Crystal record: V3SiC (Pnma)

The starting structure is a guess, made by putting other elements into another crystal's structure, and relaxing or resizing it with learned potentials.

Structure relaxed by r2SCAN in our DFT code. Also run on that structure: the hybrid HSE06 (our DFT code). Relaxed separately: PBEsol (our DFT code).

Computing times, on virtual CPUs of a shared AMD EPYC server
Method | k-points | One run
r2SCAN (our DFT code) | 4×10×3 | 94 s on 1 CPU
r2SCAN (VASP) | 4×10×3 | not given
PBEsol (our DFT code) | 4×10×3 | 54 s on 1 CPU
r2SCAN (our DFT code, second run) | 4×10×3 | 69 s on 1 CPU
HSE06 (our DFT code) | 4×10×3 | 63 s on 8 CPUs
One run is the wall time to compute the 20-atom cell from scratch, at fixed geometry with those k-points, plus any analysis of its bands, orbitals and charges, which differs between methods.

The formation energy's elemental references include diamond-cubic C. HSE06 tends to make a metal's bands too wide and its moments too large, so a GGA is often nearer to measurement. The density of states is a broadened average over interpolated bands, and can be 20% or more from the value at the Fermi level itself.

The crystal is orthorhombic (Pnma). Its primitive cell in POSCAR format:
V3SiC
1.0
6.7787 0 0
0 3.0144 0
0 0 11.1446
C Si V
4 4 12
Direct
0.6567 0.25 0.445
0.3433 0.75 0.555
0.8433 0.75 0.945
0.1567 0.25 0.055
0.917 0.25 0.6742
0.083 0.75 0.3258
0.583 0.75 0.1742
0.417 0.25 0.8258
0.5245 0.25 0.6056
0.4755 0.75 0.3944
0.9755 0.75 0.1056
0.0245 0.25 0.8944
0.6609 0.25 0.0042
0.3391 0.75 0.9958
0.8391 0.75 0.5042
0.1609 0.25 0.4958
0.7982 0.25 0.2906
0.2018 0.75 0.7094
0.7018 0.75 0.7906
0.2982 0.25 0.2094

Property | Method and value
Formation energy (eV/atom) | r2SCAN gives −0.681, PBEsol gives −0.673
Volume per atom (Å³) | r2SCAN gives 11.39, PBEsol gives 11.23
Bulk modulus (GPa) | PBEsol gives 228
Density of states within 0.4 eV of E_F (states/eV per atom) | r2SCAN gives 0.59, HSE06 gives 0.42, PBEsol gives 0.63
Shear modulus (GPa) | PBEsol gives 140

It has no band gap in r2SCAN, and the states at the Fermi level are mainly V d. It has none in HSE06 either.

At 0 K, PBEsol finds no imaginary vibration at the zone centre.